Relaxed point defects in VMgO2 (R-3m)

Each is one defect in a periodic cell, named by the atoms that it adds and removes. Nearby atoms may have rearranged, and its site needn't be the most stable one. Unless it was free, the lattice is the bulk crystal's, which may come from another functional.

One V vacancy (Mg28O56V27, net moment 1 μB), relaxed in r2SCAN+U:
111
Lattice="-7.437 6.0753 5.008 -2.9748 -3.4477 9.9861 17.8487 -5.1994 -0.01" pbc="T T T"
O 16.271 -4.196 1.249
O 13.361 -4.326 1.299
O 5.978 -1.73 1.314
O 8.962 -1.723 1.313
Mg 1.448 -0.833 2.405
Mg 0.017 1.698 2.426
Mg 8.935 -3.459 2.472
Mg 11.903 -3.452 2.495
Mg 14.869 -3.458 2.507
Mg 4.451 -0.854 2.495
Mg 7.432 -0.866 2.484
O -0.031 -0.003 3.646
O 14.863 -5.206 3.656
O 4.493 -2.604 3.676
O 7.489 -2.594 3.701
O 10.414 -2.592 3.708
O 13.418 -2.599 3.682
O 8.833 -0.125 3.738
O 2.95 -0.015 3.695
O 5.924 -0.001 3.694
O -1.45 2.6 3.688
V 7.425 -4.283 4.985
V 10.379 -4.327 4.99
V 13.343 -4.326 4.985
V 0.051 -1.719 4.983
V 3.025 -1.727 4.988
V 5.996 -1.718 4.99
V 8.978 -1.711 4.997
V 11.924 -1.664 4.981
V -1.532 0.871 4.984
V 1.433 0.873 4.98
V 4.407 0.873 5
V 7.419 0.875 4.999
V -2.921 3.481 4.999
V 0.062 3.473 4.997
O 13.415 -6.047 6.296
O 2.957 -3.464 6.294
O 11.885 -3.457 6.303
O 5.942 -3.448 6.293
O 8.901 -3.423 6.279
O 10.36 -0.976 6.294
O -1.456 -0.854 6.317
O 4.496 -0.853 6.307
O 7.481 -0.86 6.281
O 1.518 -0.849 6.305
O 2.95 1.75 6.316
O -2.996 1.75 6.316
O -0.023 1.751 6.313
O -4.441 4.351 6.313
Mg 8.961 0.047 7.406
Mg 8.93 -5.192 7.491
Mg 11.91 -5.198 7.466
Mg 1.485 -2.593 7.486
Mg 4.469 -2.586 7.492
Mg 7.445 -2.575 7.513
Mg 10.423 -2.596 7.512
Mg -2.958 0.023 7.478
Mg 0.003 0.007 7.497
Mg 2.978 0.011 7.493
Mg 5.956 0.019 7.496
Mg -4.466 2.627 7.483
Mg -1.487 2.612 7.49
Mg -1.521 -2.608 7.575
O 11.947 -6.912 8.694
O 4.456 -4.321 8.666
O 7.422 -4.319 8.669
O 10.399 -4.328 8.678
O 0.028 -1.724 8.677
O 3.006 -1.725 8.676
O 5.982 -1.72 8.676
O 8.949 -1.729 8.687
O -3.026 -1.593 8.701
O -4.483 0.846 8.71
O -1.479 0.9 8.709
O 1.467 0.887 8.69
O 4.439 0.878 8.682
O -5.917 3.447 8.702
V 10.457 -6.055 9.983
V 7.493 -6.043 9.986
V -0.077 -3.447 9.985
V 2.933 -3.448 9.988
V 5.909 -3.445 10.002
V 8.869 -3.446 10.005
V -4.407 -0.863 9.989
V -1.458 -0.907 10.001
V 1.539 -0.853 9.991
V 4.529 -0.854 9.999
V 7.5 -0.847 10.001
V -5.962 1.712 9.995
V -3.01 1.756 9.995
O 8.958 -5.185 11.29
O 1.485 -2.568 11.303
O 4.455 -2.569 11.321
O 7.411 -2.566 11.338
O -5.892 0.019 11.276
O -2.969 0.021 11.275
O 3.005 0.026 11.309
O 0.036 0.065 11.276
O -7.424 2.618 11.268
O -1.414 -2.533 11.355
Mg 0.011 -1.712 12.495
Mg 2.983 -1.719 12.489
Mg -7.428 0.894 12.488
Mg -4.445 0.885 12.511
Mg -1.477 0.882 12.489
Mg 7.452 -4.267 12.56
Mg 5.99 -1.745 12.58
O -8.851 1.722 13.619
O -1.456 -0.834 13.676
O 1.522 -0.845 13.674
O -5.948 1.748 13.671
